Relaxed point defects in CuAl3TeS4 (P1)

Each is one defect in a periodic cell, named by the atoms that it adds and removes. Nearby atoms may have rearranged, and its site needn't be the most stable one. Unless it was free, the lattice is the bulk crystal's, which may come from another functional.

One S vacancy (Al18Cu6S23Te6, charge +2), loosely relaxed in r2SCAN:
53
Lattice="-2.2665 3.7252 9.2394 7.816 -4.775 4.6416 1.9706 12.9125 -0.0135" pbc="T T T"
Al 0.956 9.886 2.03
Al -0.056 3.391 2.059
S 1.015 5.341 2.094
S 2.027 11.823 2.066
Al 3.141 5.038 2.677
Al 4.153 11.44 2.671
S 3.407 0.395 2.946
S 4.287 6.909 2.921
Cu 5.357 -0.523 3.608
Cu 6.429 6.63 3.646
Cu 0.02 6.575 3.742
Cu 0.903 13.066 3.655
S 7.546 8.599 3.946
S 0.869 8.705 3.916
S -0.03 2.213 3.95
Te 3.119 3.543 4.873
Te 4.074 10.039 4.884
Al -1.021 3.388 5.571
Al 6.571 9.774 5.576
Al -0.017 9.892 5.577
S 6.589 5.49 5.741
S 5.58 -1.03 5.823
S -0.052 5.517 5.817
S 0.918 12.01 5.785
Al 5.313 3.682 6.154
S 2.211 0.699 6.717
Al 2.074 5.196 6.694
S 3.22 7.13 6.701
Al 3.094 11.675 6.659
Al 5.403 6.839 7.207
Al 4.332 0.319 7.304
S -0.028 8.768 7.512
S 0.894 15.24 7.526
S 5.664 2.115 7.59
S 6.545 8.696 7.558
Cu 1.064 1.923 8.309
Cu 2.204 8.382 8.342
S 2.136 3.983 8.56
S 3.081 10.5 8.591
Te -0.478 11.945 9.428
Te 4.305 -1.072 9.5
Te -1.345 5.494 9.492
Te 5.265 5.474 9.474
Al 4.201 7.753 10.092
Al 1.145 5.135 10.181
Al 2.033 11.683 10.185
S 1.986 7.333 10.434
S 3.059 13.781 10.414
S 4.456 2.486 11.247
Al 3.287 0.562 11.275
S 5.348 9.021 11.423
Al 6.576 2.127 11.938
Al 7.531 8.609 11.879

One S vacancy (Al18Cu6S23Te6, charge -2), loosely relaxed in r2SCAN:
53
Lattice="-2.2665 3.7252 9.2394 7.816 -4.775 4.6416 1.9706 12.9125 -0.0135" pbc="T T T"
Al 0.902 9.859 2.038
S 0.94 5.357 2.088
S 2.044 11.783 2.086
Al 3.114 4.966 2.566
Al 4.188 11.449 2.646
S 3.393 0.414 2.876
S 4.129 6.929 2.925
Cu 6.24 6.091 3.447
Cu 5.606 0.171 3.635
Cu 0.922 13.036 3.684
S 7.438 8.418 3.842
S -0.09 2.236 3.903
S 6.641 2.236 3.931
S 0.831 8.685 3.935
Te 3.122 3.639 4.86
Te 4.146 10.029 4.852
Al 6.633 9.679 5.498
Al -0.136 9.922 5.526
Al 5.626 3.29 5.56
Al -0.996 3.384 5.596
S 1.054 11.91 5.746
S 5.554 -1.047 5.765
S -0.079 5.541 5.806
S 6.523 5.436 5.895
Al 7.713 -1.359 6.646
S 2.231 0.66 6.73
Al 2.12 5.245 6.669
S 3.205 7.184 6.713
Al 3.125 11.62 6.679
Al 4.366 0.302 7.284
Al 5.338 6.806 7.362
S 5.481 2.209 7.549
S 6.596 8.66 7.485
S -0.141 8.791 7.467
S 0.911 15.147 7.472
Cu 7.645 1.833 8.307
Cu 1.084 1.977 8.275
Cu 1.986 8.4 8.294
S 2.08 4.063 8.558
S 3.073 10.459 8.585
Te -1.424 5.468 9.45
Te 6.293 11.797 9.5
Te -0.315 12.045 9.462
Te 5.207 5.867 9.762
Al 1.102 5.287 10.175
Al 2.1 11.676 10.204
S 1.933 7.362 10.351
S 3.118 13.801 10.406
Al 3.302 0.534 11.296
S 4.375 2.489 11.313
Al 4.849 7.881 11.7
Al 7.39 8.525 11.678
Al 6.51 2.142 11.907

One S vacancy (Al18Cu6S23Te6, charge +1, atomic moments summing to 0.5 μB), loosely relaxed in r2SCAN:
53
Lattice="-2.2665 3.7252 9.2394 7.816 -4.775 4.6416 1.9706 12.9125 -0.0135" pbc="T T T"
Al 0.915 9.918 2.015
Al -0.009 3.403 2.067
S 2.051 11.826 2.071
S 1.124 5.307 2.163
Al 3.26 4.959 2.734
Al 4.176 11.462 2.662
S 3.403 0.43 2.942
S 4.353 6.881 2.93
Cu 5.338 -0.517 3.604
Cu 6.501 6.516 3.644
Cu 0.059 6.574 3.737
Cu 0.954 13.087 3.66
S 7.558 8.548 3.917
S 0.963 8.685 3.882
S 0.015 2.228 3.964
Te 4.127 10.046 4.87
Te 3.306 3.581 5.036
Al -0.085 9.827 5.466
Al 6.639 9.781 5.531
Al -1.023 3.368 5.574
S 5.619 -1.026 5.812
S -0.089 5.508 5.818
S 6.565 5.576 5.838
S 0.896 11.955 5.759
S 3.141 7.162 6.643
Al 3.075 11.651 6.641
S 2.208 0.665 6.725
Al 2.047 5.205 6.662
Al 5.224 3.977 6.826
Al 4.336 0.282 7.306
Al 5.335 6.992 7.271
S -0.178 8.805 7.457
S 6.624 8.775 7.534
S 0.88 15.192 7.51
S 5.715 1.999 7.605
Cu 1.979 8.383 8.233
Cu 1.055 1.912 8.3
S 2.075 3.998 8.547
S 3.006 10.477 8.589
Te 5.224 5.322 9.321
Te -0.481 11.945 9.449
Te -1.33 5.5 9.494
Te 6.255 11.765 9.49
Al 4.22 8.184 9.639
Al 1.184 5.22 10.189
Al 2.006 11.682 10.222
S 2.05 7.361 10.397
S 3.058 13.773 10.411
S 4.403 2.449 11.231
Al 3.277 0.513 11.259
S 5.299 8.719 11.521
Al 6.523 2.11 11.92
Al 7.505 8.562 11.857

One S vacancy (Al18Cu6S23Te6, charge -1, atomic moments summing to 0.5 μB), loosely relaxed in r2SCAN:
53
Lattice="-2.2665 3.7252 9.2394 7.816 -4.775 4.6416 1.9706 12.9125 -0.0135" pbc="T T T"
Al -0.086 3.422 2.021
Al 0.899 9.871 2.041
S 0.989 5.36 2.078
S 2.025 11.797 2.076
Al 3.148 4.989 2.597
Al 4.175 11.462 2.623
S 3.394 0.417 2.885
S 4.321 6.878 2.881
Cu 6.437 6.164 3.514
Cu 5.57 0.113 3.652
Cu 0.908 13.042 3.681
S 7.464 8.422 3.849
S -0.087 2.233 3.912
S 6.554 2.221 3.926
S 0.83 8.693 3.936
Te 4.113 10.061 4.832
Te 3.104 3.639 4.864
Al 6.607 9.69 5.495
Al 5.589 3.278 5.603
Al -1.024 3.385 5.582
Al -0.098 9.914 5.559
S 5.563 -1.057 5.767
S -0.083 5.528 5.798
S 0.948 11.978 5.782
S 6.523 5.424 5.855
Al 3.075 11.669 6.643
S 2.22 0.683 6.711
Al 2.106 5.244 6.665
S 3.202 7.178 6.703
Al 4.351 0.296 7.275
Al 5.332 6.82 7.334
S 6.584 8.667 7.475
S -0.108 8.777 7.496
S 0.861 15.178 7.486
S 5.502 2.187 7.569
Cu 7.672 1.82 8.309
Cu 1.065 1.981 8.265
Cu 2.029 8.394 8.316
S 2.1 4.05 8.548
S 3.069 10.484 8.537
Te -1.339 5.514 9.476
Te 6.259 11.79 9.487
Te -0.357 12.026 9.469
Te 5.244 5.77 9.704
Al 1.191 5.284 10.188
Al 2.107 11.685 10.159
S 2.091 7.387 10.421
S 3.106 13.803 10.385
Al 3.295 0.53 11.279
S 4.381 2.478 11.327
Al 4.555 7.694 11.626
Al 7.281 8.607 11.783
Al 6.523 2.14 11.905

One Te vacancy (Al18Cu6S24Te5, charge +2), loosely relaxed in r2SCAN:
53
Lattice="-2.2665 3.7252 9.2394 7.816 -4.775 4.6416 1.9706 12.9125 -0.0135" pbc="T T T"
S 1.096 5.33 1.913
Al 0.91 9.911 1.997
S 2.015 11.853 1.996
Al 4.114 11.406 2.628
Al 3.191 4.979 2.719
S 4.386 6.838 2.909
S 3.249 0.435 2.988
Cu 5.447 0.181 3.651
Cu 6.564 6.549 3.685
S 6.545 2.165 3.928
S -0.1 2.254 3.903
S 0.868 8.672 3.879
S 7.667 8.582 3.989
Te 4.098 10.03 4.844
Te 3.074 3.579 4.922
Al -0.017 9.92 5.518
Al -1.096 3.336 5.602
Al 5.594 3.335 5.581
Al 6.59 9.721 5.571
S -0.075 5.474 5.737
S 5.521 -0.985 5.791
S 6.545 5.45 5.793
S 0.919 12.028 5.754
Al 3.073 11.652 6.645
S 2.155 0.703 6.686
Al 2.111 5.259 6.687
S 3.194 7.171 6.688
Al 7.406 -0.921 7.084
Al 4.27 0.358 7.28
Al 5.34 6.816 7.257
S -0.109 8.751 7.447
S 5.543 2.185 7.527
S 6.521 8.679 7.545
S 0.868 15.255 7.566
Cu 7.699 1.737 8.223
Cu 8.681 8.276 8.241
Cu 1.038 1.849 8.32
Cu 2.069 8.409 8.258
S 1.855 4.027 8.544
S 3.054 10.468 8.538
Te 5.274 5.432 9.497
Te 6.235 11.836 9.457
Te -0.359 11.977 9.469
Al 2.119 11.646 10.188
Al 1.701 5.101 10.409
S 2.117 7.344 10.415
S 3.102 13.774 10.437
Al 6.495 2.368 11.238
Al 3.293 0.501 11.317
Al 4.325 7.109 11.291
S 5.402 9.026 11.314
S 4.333 2.48 11.443
Al 7.52 8.602 11.911

One Te vacancy (Al18Cu6S24Te5, charge -2), relaxed in r2SCAN:
53
Lattice="-2.2665 3.7252 9.2394 7.816 -4.775 4.6416 1.9706 12.9125 -0.0135" pbc="T T T"
Al 0.901 9.934 2.003
S 2.026 11.853 2.022
Al 0.546 3.023 2.079
S 1.035 5.268 2.086
Al 3.181 5.07 2.629
Al 4.19 11.561 2.641
S 3.308 0.516 2.701
S 4.377 6.94 2.896
Cu 5.387 -0.008 3.58
Cu 6.538 6.502 3.648
Cu -0.096 6.59 3.598
S 6.482 2.091 3.877
S 0.861 8.72 3.872
S 7.585 8.555 3.964
S -0.083 2.135 4.067
Te 3.114 3.678 4.876
Te 4.102 10.122 4.855
Al 5.582 3.268 5.536
Al -0.106 9.861 5.536
Al -1.018 3.426 5.597
Al 6.621 9.781 5.573
S -0.083 5.548 5.712
S 5.682 -1.114 5.821
S 6.532 5.414 5.777
S 0.875 11.998 5.768
Al 3.079 11.746 6.636
S 2.264 0.728 6.745
Al 1.999 5.232 6.699
S 3.164 7.157 6.692
Al 4.445 0.26 7.21
Al 5.293 6.775 7.26
S 5.558 2.182 7.484
S 6.507 8.628 7.509
S -0.068 8.842 7.483
S 0.844 15.239 7.553
Al -0.958 6.731 7.67
Cu 1.102 2.011 8.296
Cu 8.666 8.26 8.271
Cu 2.078 8.505 8.259
S 3.097 10.567 8.528
S 1.744 4.201 8.642
Te 4.319 -1.007 9.512
Te 5.19 5.352 9.461
Te -0.352 12.002 9.479
Al 0.264 5.639 9.852
Al 2.172 11.751 10.178
S 1.97 7.42 10.356
S 3.158 13.845 10.446
Al 4.111 6.991 11.221
S 5.316 8.895 11.301
Al 3.393 0.625 11.359
S 4.642 2.416 11.617
Al 7.472 8.598 11.877

One Te vacancy (Al18Cu6S24Te5, charge +1, atomic moments summing to 0.4 μB), loosely relaxed in r2SCAN:
53
Lattice="-2.2665 3.7252 9.2394 7.816 -4.775 4.6416 1.9706 12.9125 -0.0135" pbc="T T T"
S 1.101 5.337 1.914
Al 0.909 9.905 1.997
S 2.005 11.848 2.005
Al 4.115 11.416 2.632
Al 3.207 4.951 2.675
S 4.375 6.833 2.908
S 3.193 0.453 2.973
Cu 5.388 0.247 3.57
Cu 6.547 6.544 3.688
S 6.566 2.18 3.923
S -0.109 2.256 3.919
S 0.873 8.663 3.867
S 7.639 8.572 4.004
Te 4.096 10.018 4.845
Te 3.074 3.588 4.895
Al -0.013 9.872 5.546
Al 5.578 3.335 5.558
Al -1.068 3.359 5.629
Al 6.588 9.735 5.584
S 5.519 -0.975 5.812
S 6.542 5.448 5.796
S -0.062 5.459 5.771
S 0.917 12.01 5.754
Al 3.071 11.65 6.643
S 2.148 0.699 6.692
Al 2.094 5.236 6.699
S 3.185 7.158 6.693
Al 7.395 -0.88 7.133
Al 4.263 0.355 7.281
Al 5.323 6.811 7.253
S 5.525 2.189 7.499
S -0.103 8.736 7.47
S 6.513 8.671 7.55
S 0.859 15.237 7.576
Cu 7.663 1.715 8.246
Cu 8.677 8.292 8.248
Cu 1.034 1.85 8.332
Cu 2.056 8.406 8.27
S 1.846 4.011 8.536
S 3.065 10.474 8.536
Te 4.278 -1.039 9.501
Te 5.275 5.442 9.502
Te -0.36 11.97 9.466
Al 2.119 11.637 10.188
S 2.13 7.321 10.403
S 3.088 13.764 10.443
Al 2.06 4.974 10.487
Al 6.452 2.539 10.925
Al 3.279 0.521 11.345
Al 4.302 7.126 11.273
S 5.404 9.035 11.32
S 4.32 2.455 11.55
Al 7.519 8.589 11.904

One Te vacancy (Al18Cu6S24Te5, charge -1, atomic moments summing to 0.4 μB), relaxed in r2SCAN:
53
Lattice="-2.2665 3.7252 9.2394 7.816 -4.775 4.6416 1.9706 12.9125 -0.0135" pbc="T T T"
Al 0.362 3.15 1.943
Al 0.902 9.919 2.013
S 2.021 11.844 2.007
S 1.036 5.305 2.085
Al 4.167 11.532 2.621
Al 3.181 5.076 2.661
S 3.266 0.527 2.754
S 4.387 6.937 2.906
Cu 5.402 0.048 3.6
Cu -0.104 6.599 3.627
Cu 6.551 6.497 3.655
S 6.486 2.106 3.901
S -0.05 2.161 3.939
S 0.883 8.706 3.891
S 7.62 8.542 3.954
Te 4.138 10.136 4.846
Te 3.101 3.677 4.9
Al -1 3.4 5.527
Al 5.58 3.287 5.558
Al -0.102 9.83 5.554
Al 6.644 9.754 5.562
S -0.101 5.548 5.746
S 5.729 -1.117 5.794
S 6.54 5.42 5.788
S 0.883 11.973 5.764
Al 3.086 11.735 6.64
S 2.276 0.722 6.745
Al 2.015 5.27 6.694
S 3.18 7.182 6.71
Al 4.454 0.264 7.218
Al 5.312 6.784 7.274
S 5.557 2.183 7.498
S 6.524 8.639 7.512
S -0.084 8.792 7.52
S 0.88 15.222 7.482
Al -1.096 6.762 7.579
Cu 1.102 2.027 8.284
Cu 8.683 8.264 8.27
Cu 2.067 8.478 8.291
S 3.089 10.553 8.533
S 1.701 4.247 8.643
Te 4.321 -1.045 9.49
Te 5.197 5.354 9.475
Te -0.351 12.003 9.477
Al 0.393 5.549 10.074
Al 2.161 11.737 10.18
S 1.973 7.404 10.395
S 3.156 13.845 10.428
Al 4.143 6.996 11.239
Al 3.373 0.579 11.331
S 5.33 8.902 11.299
S 4.559 2.431 11.561
Al 7.485 8.586 11.866

One Te vacancy (Al18Cu6S24Te5, charge -3, atomic moments summing to 0.3 μB), loosely relaxed in r2SCAN:
53
Lattice="-2.2665 3.7252 9.2394 7.816 -4.775 4.6416 1.9706 12.9125 -0.0135" pbc="T T T"
Al 0.59 2.894 1.84
S 1.058 5.198 1.991
Al 0.902 9.923 2.009
S 2.014 11.847 2.029
Al 3.173 5.003 2.591
Al 4.174 11.539 2.657
S 3.374 0.438 2.752
S 4.36 6.902 2.89
Cu -0.076 6.478 3.543
Cu 6.526 6.541 3.649
Cu 5.421 -0.076 3.666
S 6.503 2.101 3.896
S 0.835 8.683 3.856
S -0.069 2.172 3.979
S 7.54 8.608 3.968
Te 3.106 3.667 4.873
Te 4.046 10.095 4.858
Al 5.572 3.272 5.541
Al -0.995 3.441 5.52
Al -0.082 9.837 5.549
Al 6.577 9.833 5.584
S -0.088 5.551 5.718
S 5.499 -1.027 5.819
S 6.538 5.422 5.773
S 0.872 12.006 5.763
Al 3.056 11.754 6.632
Al 1.976 5.229 6.696
S 3.181 7.136 6.697
S 2.165 0.772 6.758
Al 4.341 0.323 7.211
Al 5.312 6.78 7.266
S 5.554 2.196 7.493
S 6.505 8.644 7.508
S -0.044 8.825 7.492
S 0.83 15.296 7.519
Al -1.041 6.727 7.844
Cu 1.037 2.034 8.338
Cu 8.673 8.305 8.272
Cu 2.104 8.491 8.261
S 3.096 10.571 8.524
S 1.803 4.188 8.649
Te 4.305 -0.971 9.504
Te 5.225 5.372 9.473
Te -0.345 12.003 9.47
Al 0.433 5.579 10.01
Al 2.169 11.73 10.189
S 2.112 7.43 10.365
S 3.126 13.835 10.45
Al 4.198 7.026 11.254
S 5.365 8.941 11.331
Al 3.378 0.667 11.355
S 4.615 2.461 11.55
Al 7.513 8.629 11.884

One Al vacancy (Al17Cu6S24Te6, charge -3), loosely relaxed in r2SCAN:
53
Lattice="-2.2665 3.7252 9.2394 7.816 -4.775 4.6416 1.9706 12.9125 -0.0135" pbc="T T T"
Al 0.885 9.829 2.02
Al -0.079 3.567 2.055
S 0.944 5.406 2.084
S 2.002 11.769 2.081
Al 4.166 11.45 2.617
S 3.368 0.402 2.881
S 4.397 6.934 2.931
Cu 6.49 6.569 3.642
Cu 5.514 0.07 3.707
S -0.152 2.238 3.896
S 0.863 8.647 3.91
S 7.582 8.637 3.942
S 6.536 2.138 3.969
Te 3.099 3.806 4.696
Te 4.055 10.043 4.838
Al 5.414 3.3 5.546
Al -0.046 9.841 5.545
Al -1.022 3.431 5.552
Al 6.549 9.76 5.557
S 5.492 -1.034 5.817
S 6.557 5.408 5.793
S -0.086 5.542 5.812
S 0.908 11.981 5.779
Al 2.173 5.164 6.595
S 2.182 0.708 6.666
S 3.214 7.15 6.732
Al 3.084 11.675 6.653
Al 5.346 6.768 7.247
Al 4.318 0.382 7.261
S 5.445 2.257 7.546
S 6.525 8.65 7.501
S -0.041 8.765 7.499
S 0.882 15.227 7.483
Cu 7.617 1.779 8.262
Cu 1.084 1.98 8.262
Cu 8.682 8.279 8.291
Cu 2.113 8.363 8.364
S 2.071 4.042 8.536
S 3.074 10.498 8.527
Te 4.283 -0.999 9.507
Te 5.304 5.462 9.516
Te -1.32 5.57 9.537
Te -0.307 11.957 9.491
Al 1.22 5.305 10.181
Al 2.203 11.621 10.29
S 2.125 7.333 10.434
S 3.113 13.844 10.372
Al 3.283 0.632 11.307
Al 4.171 7.056 11.305
S 4.424 2.538 11.37
S 5.392 8.946 11.363
Al 7.511 8.567 11.932
Al 6.565 2.128 11.95

One Al vacancy (Al17Cu6S24Te6, charge -2, atomic moments summing to 0.7 μB), relaxed in r2SCAN:
53
Lattice="-2.2665 3.7252 9.2394 7.816 -4.775 4.6416 1.9706 12.9125 -0.0135" pbc="T T T"
Al 0.893 9.834 2.031
Al -0.077 3.53 2.079
S 1.997 11.777 2.084
S 1.02 5.358 2.239
Al 4.158 11.451 2.62
S 3.377 0.397 2.861
S 4.386 6.905 3.001
Cu 6.503 6.6 3.591
Cu 5.513 0.067 3.704
Cu 0.871 13.054 3.662
S 6.536 2.138 3.95
S -0.133 2.232 3.931
S 0.864 8.65 3.921
S 7.593 8.635 3.937
Te 3.069 3.841 4.608
Te 4.073 10.061 4.851
Al 5.454 3.355 5.492
Al -1.044 3.419 5.574
Al -0.046 9.845 5.557
Al 6.563 9.761 5.562
S 5.523 -1.027 5.816
S 6.569 5.435 5.785
S -0.12 5.549 5.819
S 0.911 11.981 5.794
Al 2.131 5.201 6.588
S 2.19 0.722 6.658
S 3.214 7.157 6.712
Al 3.084 11.686 6.665
Al 4.324 0.38 7.25
Al 5.351 6.784 7.252
S 5.429 2.286 7.48
S 6.533 8.663 7.512
S -0.051 8.766 7.512
S 0.873 15.224 7.51
Cu 7.583 1.793 8.25
Cu 1.077 1.966 8.273
Cu 2.111 8.361 8.357
S 2.076 4.03 8.497
S 3.072 10.497 8.543
Te 4.283 -0.996 9.492
Te 5.305 5.436 9.494
Te -1.319 5.572 9.541
Te -0.322 11.94 9.507
Al 1.226 5.289 10.157
Al 2.176 11.584 10.308
S 2.137 7.317 10.421
S 3.091 13.807 10.389
Al 3.278 0.628 11.297
Al 4.196 7.039 11.27
S 5.399 8.939 11.349
S 4.408 2.54 11.357
Al 7.514 8.561 11.943
Al 6.539 2.14 11.961

One interstitial S atom (Al18Cu6S25Te6, charge -2), loosely relaxed in r2SCAN:
55
Lattice="-2.2665 3.7252 9.2394 7.816 -4.775 4.6416 1.9706 12.9125 -0.0135" pbc="T T T"
Al -0.053 3.504 2.025
S 2.049 11.747 2.127
S 1.117 5.37 2.165
Al 1.001 9.781 2.257
Al 4.198 11.448 2.633
S 4.034 7.244 2.653
S 3.371 0.411 2.917
Al 3.33 5.016 2.858
Cu 6.349 6.85 2.993
Cu 5.528 -0.034 3.675
Cu 0.87 13.019 3.657
S -0.191 2.239 3.855
S 5.412 4.99 3.887
S 7.54 8.554 3.87
S 6.527 1.979 4.049
S 1.042 8.589 4.151
Te 4.143 10.054 4.843
Te 2.798 3.397 5.017
Al 5.486 3.359 5.527
Al -1.004 3.461 5.53
Al 6.618 9.711 5.552
Al -0.108 9.836 5.614
S 5.569 -1.057 5.791
S -0.088 5.576 5.824
S 0.909 11.976 5.776
S 6.661 5.259 6.49
Al 3.075 11.643 6.605
S 2.213 0.637 6.745
Al 2.113 5.212 6.679
S 3.281 7.114 6.721
Al 4.381 0.346 7.259
S 0.922 15.267 7.447
S 5.529 2.2 7.524
Al 5.377 6.785 7.514
S 6.551 8.692 7.523
S -0.117 8.76 7.587
Cu 1.096 2.014 8.247
Cu 7.679 1.841 8.304
Cu 2.055 8.336 8.254
S 3.036 10.47 8.48
S 2.081 4.071 8.596
Te -0.501 12.129 9.344
Te 4.313 -1.013 9.468
Te -1.375 5.517 9.506
Te 5.212 5.522 9.767
Al 1.992 11.804 9.922
Al 1.129 5.259 10.212
S 3.088 13.859 10.324
S 2.03 7.346 10.392
S 5.441 9.026 10.935
Al 3.263 0.569 11.249
S 4.381 2.484 11.307
Al 4.119 7.256 11.628
Al 7.446 8.699 11.764
Al 6.504 2.137 11.932

One interstitial S atom (Al18Cu6S25Te6, charge -1, atomic moments summing to 0.7 μB), relaxed in r2SCAN:
55
Lattice="-2.2665 3.7252 9.2394 7.816 -4.775 4.6416 1.9706 12.9125 -0.0135" pbc="T T T"
Al -0.061 3.48 2.044
S 1.061 5.387 2.15
S 2.057 11.761 2.135
Al 1.025 9.789 2.26
S 4.043 7.258 2.64
Al 4.206 11.455 2.635
Al 3.25 5.041 2.716
S 3.398 0.413 2.9
Cu 6.287 6.786 3.115
Cu 5.54 -0.028 3.687
Cu 0.896 13.051 3.671
S -0.128 2.25 3.911
S 5.222 4.962 3.882
S 7.509 8.565 3.863
S 6.572 1.989 4.054
S 1.02 8.607 4.155
Te 4.139 10.06 4.842
Te 2.86 3.375 4.961
Al 5.564 3.325 5.574
Al -1.034 3.459 5.554
Al 6.602 9.719 5.569
Al -0.111 9.852 5.632
S 5.573 -1.059 5.807
S -0.081 5.561 5.827
S 0.893 11.996 5.792
S 6.699 5.286 6.358
Al 3.07 11.66 6.598
S 2.215 0.658 6.72
Al 2.117 5.196 6.659
S 3.303 7.089 6.666
Al 4.373 0.345 7.266
Al 5.395 6.769 7.471
S 6.567 8.681 7.536
S 0.898 15.276 7.478
S 5.524 2.203 7.56
S -0.102 8.764 7.596
Cu 1.09 2.011 8.225
Cu 2.083 8.328 8.196
Cu 7.677 1.86 8.338
S 3.06 10.47 8.468
S 2.1 4.054 8.568
Te -0.47 12.096 9.379
Te 4.293 -1.03 9.475
Te -1.389 5.514 9.515
Te 5.214 5.541 9.735
Al 2.036 11.829 9.901
Al 1.126 5.233 10.181
S 2.022 7.338 10.341
S 3.106 13.878 10.317
S 5.379 9.028 11.116
Al 3.278 0.598 11.241
S 4.404 2.5 11.314
Al 4.067 7.209 11.613
Al 7.457 8.685 11.826
Al 6.524 2.138 11.942

One interstitial Te atom (Al18Cu6S24Te7, charge -2), loosely relaxed in r2SCAN:
55
Lattice="-2.2665 3.7252 9.2394 7.816 -4.775 4.6416 1.9706 12.9125 -0.0135" pbc="T T T"
Te 1.76 8.117 0.657
S 2.053 11.723 1.936
Al -0.073 3.386 2.041
S 0.982 5.307 2.221
Al 0.844 9.864 2.208
Al 4.144 11.276 2.598
Al 3.119 4.919 2.782
S 3.306 0.237 2.992
S 4.319 6.762 3.188
Cu 5.556 0.188 3.596
S 6.446 2.331 3.748
Cu 6.536 6.397 3.74
Cu -0.083 6.623 3.805
S -0.068 2.195 3.907
S 7.497 8.567 3.889
S 0.849 8.723 4.122
Te 4.039 10.024 4.894
Te 3.08 3.534 4.977
S 0.812 12.146 5.356
Al 5.624 3.313 5.549
Al 6.575 9.807 5.472
Al -0.968 3.33 5.625
S 5.609 -0.999 5.746
Al -0.07 10.028 5.656
S 6.529 5.434 5.912
S -0.063 5.497 5.882
Al 3.007 11.996 6.217
S 2.391 0.776 6.695
S 3.141 7.074 6.692
Al 2.087 5.15 6.777
Al 4.489 0.354 7.277
Al 5.294 6.828 7.301
S 6.545 8.692 7.374
S 5.639 2.234 7.521
S -0.149 8.824 7.585
Al 0.144 13.123 7.585
S 1.101 15.197 7.557
Cu 8.687 8.319 7.954
S 1.867 11.67 8.032
Cu 1.268 1.919 8.384
Cu 1.842 8.039 8.364
S 2.15 4.007 8.693
Te 3.696 9.523 9.309
Te 4.408 -1.022 9.493
Te -1.414 5.472 9.471
Te 5.252 5.598 9.579
Al 1.032 5.069 10.305
Al 2.157 11.358 10.302
S 3.114 13.65 10.438
S 1.833 7.147 10.556
Al 4.261 7.539 11.113
Al 3.303 0.57 11.268
S 4.4 2.511 11.328
S 5.857 8.998 11.753
Al 6.539 2.161 11.933

One interstitial Te atom (Al18Cu6S24Te7, charge -1, atomic moments summing to 0.6 μB), loosely relaxed in r2SCAN:
55
Lattice="-2.2665 3.7252 9.2394 7.816 -4.775 4.6416 1.9706 12.9125 -0.0135" pbc="T T T"
Te 1.765 8.165 0.604
S 2.04 11.743 1.94
Al -0.078 3.405 2.036
S 0.976 5.337 2.19
Al 4.136 11.299 2.591
Al 3.092 4.957 2.804
S 3.299 0.258 2.989
S 4.293 6.801 3.172
Cu 5.535 0.135 3.614
Cu 6.513 6.427 3.741
S 6.439 2.261 3.808
Cu -0.091 6.621 3.801
S -0.041 2.205 3.9
S 7.514 8.566 3.877
S 0.855 8.721 4.083
Te 4.055 10.028 4.875
Te 3.082 3.565 4.989
S 0.813 12.14 5.378
Al 6.585 9.802 5.464
Al -0.945 3.321 5.622
Al 5.617 3.318 5.572
Al -0.062 9.994 5.643
S 5.603 -1.002 5.748
S 6.512 5.45 5.896
S -0.059 5.497 5.876
Al 3.03 11.97 6.234
S 2.372 0.775 6.699
S 3.145 7.126 6.725
Al 8.642 5.115 6.824
Al 2.09 5.179 6.778
Al 4.482 0.363 7.263
Al 5.307 6.842 7.309
S 6.561 8.696 7.374
S 5.624 2.242 7.537
Al 0.139 13.071 7.511
S 1.068 15.143 7.547
S -0.133 8.804 7.582
Cu 8.701 8.341 7.983
S 1.886 11.485 8.023
Cu 1.238 1.93 8.368
Cu 1.884 8.049 8.406
S 2.134 4.021 8.685
Te 3.847 9.565 9.388
Te 4.438 -0.989 9.49
Te -1.409 5.488 9.47
Te 5.252 5.56 9.566
Al 1.03 5.085 10.302
Al 2.178 11.432 10.317
S 3.113 13.668 10.417
S 1.852 7.183 10.583
Al 4.215 7.378 11.185
Al 3.309 0.579 11.261
S 4.394 2.524 11.318
S 5.753 8.943 11.715
Al 6.524 2.153 11.923

One interstitial Cu atom (Al18Cu7S24Te6, charge +1), relaxed in r2SCAN:
55
Lattice="-2.2665 3.7252 9.2394 7.816 -4.775 4.6416 1.9706 12.9125 -0.0135" pbc="T T T"
Al -0.085 3.397 2.016
S 1.047 5.354 2.041
Al 0.898 9.954 2.108
S 2.042 11.851 2.097
Al 3.228 4.994 2.642
Al 4.183 11.458 2.666
S 3.41 0.41 2.912
S 4.38 6.871 2.911
Cu 5.546 -0.022 3.682
Cu 6.538 6.496 3.688
Cu -0.089 6.631 3.65
Cu 0.898 13.09 3.676
S -0.038 2.254 3.922
S 7.558 8.564 3.937
S 6.569 2.081 3.952
S 0.925 8.7 3.952
Te 3.128 3.607 4.855
Te 4.104 10.057 4.868
Al -1.002 3.442 5.546
Al 5.609 3.304 5.607
Al 6.59 9.731 5.573
Al -0.034 9.908 5.569
S 5.575 -1.045 5.805
S 6.567 5.43 5.818
S -0.038 5.571 5.773
S 0.931 12.016 5.797
S 2.242 0.708 6.697
Al 2.127 5.229 6.662
S 3.216 7.166 6.699
Al 3.115 11.692 6.659
Al 4.37 0.334 7.288
Al 5.351 6.816 7.292
S 5.575 2.197 7.538
S 6.558 8.666 7.543
S 0.948 15.279 7.491
S -0.075 8.791 7.561
Cu 1.125 1.954 8.289
Cu 2.122 8.402 8.311
S 2.136 4.029 8.541
S 3.096 10.488 8.543
Te 4.317 -1.048 9.505
Te 5.299 5.385 9.497
Te -1.309 5.511 9.483
Te -0.247 12.163 9.506
Al 1.183 5.194 10.185
Al 2.228 11.683 10.204
S 2.142 7.33 10.424
S 3.136 13.82 10.416
Al 3.324 0.578 11.307
S 4.431 2.508 11.327
Al 4.326 7.025 11.272
S 5.398 8.961 11.344
Al 6.548 2.112 11.916
Al 7.556 8.667 11.855
Cu 6.436 5.112 13.754
